Relaxed point defects in PtSnS (P213)

Each is one defect in a periodic cell, named by the atoms that it adds and removes. Nearby atoms may have rearranged, and its site needn't be the most stable one. Unless it was free, the lattice is the bulk crystal's, which may come from another functional.

One S vacancy (Pt24S23Sn24), relaxed in r2SCAN+rVV10:
71
Lattice="-6.1384 -6.1384 6.1384 -6.1384 6.1384 6.1384 6.1384 0 -24.5537" pbc="T T T"
Pt 3.014 -0.063 -21.42
Sn 0.758 -2.345 -19.126
S 2.348 0.721 -19.144
Pt 0.066 0.067 -18.354
S -0.702 -3.8 -17.667
Sn 3.813 -0.738 -17.649
S 0.714 -0.698 -16.086
Pt -0.013 -2.983 -15.408
Pt -0.085 3.147 -15.411
Pt -3.143 -0.063 -15.269
Pt 2.936 -0.043 -15.297
Sn -0.716 -5.38 -14.622
S -2.343 -2.338 -14.604
Sn -0.751 0.742 -14.602
S -2.34 3.805 -14.619
Sn 0.775 -2.325 -13.02
S 2.326 0.722 -13.019
S -3.801 0.751 -12.978
Pt -2.997 -3.133 -12.346
Pt -2.982 3.009 -12.29
Pt -6.066 0.068 -12.204
Pt 0.068 0.065 -12.21
S -0.721 -3.798 -11.563
S -0.703 2.33 -11.557
Sn -2.341 -0.713 -11.528
Sn -3.826 -3.747 -9.956
S -5.389 -0.697 -9.941
S 0.713 -0.732 -9.939
Sn -3.519 2.62 -9.659
Pt -0.077 -3.027 -9.28
Pt -0.04 3.12 -9.338
Pt -3.128 -0.019 -9.126
S -2.323 -2.356 -8.48
Sn -0.74 0.768 -8.465
Sn -5.408 -2.322 -6.883
S -3.804 0.717 -6.846
Pt -3.001 -3.136 -6.23
Pt -3.012 2.933 -6.181
Pt -6.073 0.073 -6.074
Pt 0.073 0.061 -6.073
Sn -2.321 -0.746 -5.41
S -0.733 2.319 -5.404
Sn -3.751 -3.824 -3.832
S -5.408 -0.743 -3.815
Sn -3.814 2.309 -3.749
Pt -3.12 -0.088 -3.004
Sn -6.919 0.68 -2.352
S -2.348 -2.341 -2.34
Sn -0.721 0.732 -2.327
S -2.332 3.808 -2.35
Sn -5.451 -2.354 -0.776
S -3.8 0.722 -0.733
Sn -5.404 3.796 -0.739
Pt -3.027 -3.135 -0.078
Pt -2.996 3.003 -0.067
Pt -6.083 0.049 0.054
Sn -8.486 -0.785 0.684
Sn -2.333 -0.74 0.732
S -6.867 2.326 0.72
Sn -3.802 -3.801 2.332
S -5.403 -0.739 2.332
Sn -3.797 2.336 2.337
S -5.408 5.402 2.34
Pt -6.197 -3.001 3.013
Pt -6.21 3.126 2.997
Pt -9.278 -0.084 3.114
Sn -6.869 0.717 3.795
S -9.939 0.722 5.405
Sn -5.406 3.805 5.398
Sn -8.474 -0.733 6.879
S -6.876 2.344 6.861
